Relaxed surfaces of MoAl2 (P6222)

Miller indices refer to the conventional cell with roughly a = 4.7 Å, c = 6.6 Å. A slab's termination, or an adsorbate's site, needn't be the most stable one. Unless it was free, the lattice is the bulk crystal's, which may come from another functional.

A (10-10) slab (18 Al and 9 Mo atoms), relaxed in r2SCAN with the first 9 atoms held:
27
Lattice="4.8233 0 0 0 6.7912 0 0 0 26.4001" pbc="T T F"
Al 3.643 0 11.467
Al 1.18 2.264 11.467
Al 2.412 4.527 12.178
Mo 1.206 0 12.844
Mo 3.617 2.264 12.844
Al 0 4.527 13.511
Al 3.591 0 14.222
Al 1.232 2.264 14.222
Mo 2.412 4.527 14.933
Al 3.295 2.332 7.527
Al 1.528 6.723 7.527
Al 0 4.527 7.867
Mo 3.87 0.031 8.69
Mo 0.953 2.233 8.69
Al 2.412 4.527 9.22
Al 1.336 0.004 10.17
Al 3.488 2.259 10.17
Mo 0 4.527 10.599
Al 1.334 0.054 15.779
Al 3.489 2.21 15.779
Al 0 4.527 16.091
Mo 0.963 2.394 17.329
Mo 3.861 6.661 17.329
Al 2.412 4.527 17.562
Al 1.445 0.049 18.54
Al 3.378 2.215 18.54
Mo 0 4.527 18.684

A (10-10) slab (36 Al and 18 Mo atoms), relaxed in r2SCAN with the first 20 atoms held:
54
Lattice="4.8233 0 0 0 13.5823 0 0 0 27.1113" pbc="T T F"
Mo 0 4.527 11.467
Mo 0 11.319 11.467
Al 3.643 0 12.178
Al 1.18 2.264 12.178
Al 3.643 6.791 12.178
Al 1.18 9.055 12.178
Al 2.412 4.527 12.889
Al 2.412 11.319 12.889
Mo 1.206 0 13.556
Mo 3.617 2.264 13.556
Mo 1.206 6.791 13.556
Mo 3.617 9.055 13.556
Al 0 4.527 14.222
Al 0 11.319 14.222
Al 3.591 0 14.933
Al 1.232 2.264 14.933
Al 3.591 6.791 14.933
Al 1.232 9.055 14.933
Mo 2.412 4.527 15.644
Mo 2.412 11.319 15.644
Mo 2.412 4.527 7.759
Al 3.884 2.227 7.93
Al 0.939 6.828 7.93
Al 3.437 9.123 8.193
Al 1.386 13.514 8.193
Al 0 11.319 8.706
Al 0 4.527 8.846
Mo 1.477 2.415 9.136
Mo 3.347 6.64 9.136
Mo 3.753 0.03 9.328
Mo 1.071 9.025 9.328
Al 2.412 11.319 9.961
Al 2.412 4.527 10.341
Al 3.755 2.241 10.689
Al 1.068 6.814 10.689
Al 1.253 0.045 10.795
Al 3.57 9.01 10.795
Al 3.665 2.219 16.316
Al 1.158 6.836 16.316
Al 1.343 0.023 16.423
Al 3.48 9.032 16.423
Al 0 11.319 16.77
Al 0 4.527 17.15
Mo 1.341 2.234 17.784
Mo 3.482 6.821 17.784
Mo 0.935 9.206 17.975
Mo 3.888 13.432 17.975
Al 2.412 11.319 18.265
Al 2.412 4.527 18.406
Al 3.798 2.332 18.918
Al 1.026 6.723 18.918
Al 1.472 0.037 19.181
Al 3.351 9.018 19.181
Mo 0 11.319 19.353

A (11-21) slab (30 Al and 15 Mo atoms), relaxed in r2SCAN with the first 9 atoms held:
45
Lattice="8.3297 0 0 4.1403 7.2278 0 0 0 24.4769" pbc="T T F"
Al 3.906 6.27 11.835
Mo 6.684 1.46 11.86
Al 5.273 3.878 11.884
Mo 3.442 1.995 12.238
Al 10.39 4.378 12.238
Al 8.964 6.84 12.238
Al 0.898 1.343 12.593
Al 7.832 3.717 12.642
Mo 6.435 6.144 12.617
Al 6.636 4.845 7.522
Al 6.448 0.177 7.608
Al 2.456 2.419 7.595
Al 3.691 4.806 7.625
Al 1.171 0.148 7.675
Mo 8.021 2.457 7.677
Mo 5.15 2.553 7.705
Al 9.268 4.863 7.766
Mo 3.831 0.031 7.977
Mo 5.207 5.539 9.641
Al 7.978 0.707 9.759
Al 6.58 3.147 9.789
Mo 9.203 3.042 9.917
Al 3.559 3.387 9.95
Mo 10.548 5.812 9.89
Al 5.011 1.05 9.963
Al 7.873 5.476 10.193
Al 2.348 0.613 10.26
Al 5.185 2.257 14.217
Al 10.689 7.109 14.284
Al 3.482 0.164 14.514
Al 2.177 2.585 14.527
Mo 3.81 4.745 14.559
Mo 9.068 4.955 14.587
Al 6.446 4.646 14.718
Al 5.023 7.073 14.688
Mo 7.819 2.225 14.836
Mo 4.953 0.682 16.5
Al 10.528 5.593 16.711
Mo 2.109 0.791 16.772
Al 6.174 3.048 16.802
Mo 4.905 5.479 16.799
Al 3.565 3.062 16.882
Al 9.209 3.176 16.852
Al 7.666 5.711 16.869
Al 7.712 0.64 16.955

A (11-20) slab (60 Al and 30 Mo atoms), relaxed in r2SCAN with the first 24 atoms held:
90
Lattice="6.7912 0 0 0 16.7083 0 0 0 26.6382" pbc="T T F"
Al 0 1.422 12.113
Mo 0 4.177 12.113
Al 0 6.932 12.113
Al 0 9.777 12.113
Mo 0 12.531 12.113
Al 0 15.286 12.113
Al 2.264 0.711 13.345
Mo 4.527 2.089 13.319
Al 2.264 3.466 13.293
Al 4.527 4.888 13.293
Mo 2.264 6.266 13.319
Al 4.527 7.643 13.345
Al 2.264 9.065 13.345
Mo 4.527 10.443 13.319
Al 2.264 11.82 13.293
Al 4.527 13.242 13.293
Mo 2.264 14.62 13.319
Al 4.527 15.997 13.345
Mo 0 0 14.525
Al 0 2.755 14.525
Al 0 5.599 14.525
Mo 0 8.354 14.525
Al 0 11.109 14.525
Al 0 13.954 14.525
Al 0.675 10.145 7.433
Mo 0.482 12.815 7.386
Al 6.775 15.422 7.431
Al 2.086 0.469 8.272
Al 5.025 7.497 8.321
Al 4.804 13.173 8.388
Mo 2.165 14.364 8.401
Al 2.317 3.681 8.544
Al 4.864 4.483 8.507
Al 2.665 11.674 8.522
Mo 5.054 10.22 8.571
Al 2.733 8.886 8.654
Al 4.395 15.866 8.67
Mo 4.26 1.873 8.847
Mo 2.843 6.232 8.809
Mo 6.685 0.102 9.642
Al 0.243 5.798 9.617
Mo 0.172 8.634 9.589
Al 6.683 2.788 9.691
Al 0.226 11.455 9.734
Al 0.02 14.076 9.802
Mo 2.32 1.981 10.568
Mo 4.482 6.204 10.698
Al 2.206 15.881 10.761
Al 4.612 8.941 10.926
Mo 2.318 10.36 10.884
Al 4.608 11.721 10.874
Al 2.278 13.147 10.906
Al 4.508 3.409 11.049
Al 2.236 4.81 11.022
Al 2.276 7.655 11.037
Mo 4.528 14.53 10.963
Al 4.516 0.546 11.087
Al 4.508 0.768 15.589
Al 4.516 3.631 15.551
Al 2.276 13.23 15.602
Al 2.236 16.076 15.616
Mo 4.528 6.355 15.675
Al 2.278 7.738 15.732
Al 4.612 11.944 15.713
Al 4.608 9.164 15.764
Mo 2.318 10.525 15.754
Al 2.206 5.004 15.877
Mo 4.482 14.681 15.94
Mo 2.32 2.196 16.07
Al 0.02 6.81 16.836
Al 6.683 1.389 16.947
Al 0.226 9.43 16.904
Mo 6.685 4.075 16.997
Mo 0.172 12.251 17.049
Al 0.243 15.087 17.021
Mo 4.26 2.304 17.791
Mo 2.843 14.653 17.829
Al 4.395 5.019 17.969
Al 2.733 11.999 17.984
Al 2.317 0.496 18.094
Al 2.665 9.211 18.117
Mo 5.054 10.665 18.067
Al 4.864 16.402 18.131
Mo 2.165 6.522 18.237
Al 4.804 7.713 18.251
Al 5.025 13.388 18.317
Al 2.086 3.708 18.367
Al 6.775 5.464 19.207
Al 0.675 10.741 19.205
Mo 0.482 8.071 19.252

A (0001) slab (12 Al and 6 Mo atoms), relaxed in r2SCAN with the first 6 atoms held:
18
Lattice="4.8233 0 0 -2.4116 4.1771 0 0 0 25.8986" pbc="T T F"
Mo 2.412 0 11.817
Al 0 1.422 11.817
Al 2.412 2.755 11.817
Al 3.591 0.711 14.081
Mo 1.206 2.089 14.081
Al -1.18 3.466 14.081
Al 3.616 0.647 7.258
Al -1.205 3.53 7.258
Mo 1.206 2.089 7.419
Mo -1.206 2.089 9.51
Al 1.22 0.69 9.591
Al 1.192 3.487 9.591
Al 1.208 0.711 16.308
Al 1.204 3.466 16.308
Mo -1.206 2.089 16.388
Mo 2.412 0 18.479
Al 0.043 1.369 18.641
Al 2.369 2.808 18.641

A (21-31) slab (42 Al and 21 Mo atoms), relaxed in r2SCAN with the first 24 atoms held:
63
Lattice="8.3297 0 0 1.3474 10.6816 0 0 0 25.5787" pbc="T T F"
Mo 8.081 3.104 10.856
Mo 4.839 3.707 11.112
Al 0.898 5.476 11.14
Al 1.162 0.736 11.347
Al 6.22 1.379 11.619
Al 2.295 3.145 11.597
Al 3.876 9.091 11.903
Mo 3.691 0.779 12.138
Al 8.994 9.655 12.143
Mo 5.288 6.723 12.394
Mo 2.046 7.327 12.65
Al 6.435 9.095 12.678
Al 6.699 4.356 12.884
Al 7.832 6.764 13.135
Al 3.427 4.998 13.157
Al 8.066 2.029 13.441
Al 4.854 2.593 13.681
Mo 0.898 4.399 13.675
Mo 2.495 10.343 13.932
Mo 6.235 0.264 14.188
Al 2.295 2.033 14.216
Al 3.906 7.975 14.422
Al 8.964 8.617 14.695
Al 5.039 10.384 14.673
Al 2.304 9.039 7.604
Al 5.196 8.986 7.609
Al 7.967 9.037 7.791
Al 1.067 6.651 8.107
Mo 3.679 6.8 8.165
Mo 6.695 6.816 8.152
Al 5.124 4.573 8.509
Al 8.084 4.489 8.604
Al 1.138 1.999 8.906
Mo 2.475 4.425 9.004
Al 6.425 2.109 9.089
Mo 3.772 10.256 9.375
Mo 9.22 10.596 9.47
Al 3.672 1.934 9.564
Al 6.48 10.292 9.85
Al 5.153 7.912 10.033
Al 2.138 8.228 10.14
Mo 7.78 7.848 10.252
Al 6.603 5.494 10.518
Al 3.491 6.007 10.683
Al 5.194 5.684 14.998
Mo 6.455 8.083 15.193
Al 2.13 6.07 15.252
Al 7.773 5.694 15.519
Mo 6.571 3.315 15.609
Al 8.152 1.025 15.94
Mo 3.579 3.581 15.902
Al 0.863 3.503 16.22
Al 5.022 1.302 16.353
Al 2.475 9.344 16.542
Mo 2.441 1.229 16.692
Al 7.886 9.595 16.854
Mo 3.786 6.985 17.037
Al 5.035 9.47 17.11
Mo 9.072 7.115 17.317
Al 5.344 4.771 17.509
Al 6.391 7.156 17.633
Al 2.377 4.976 17.885
Mo 8.056 5.17 18.125
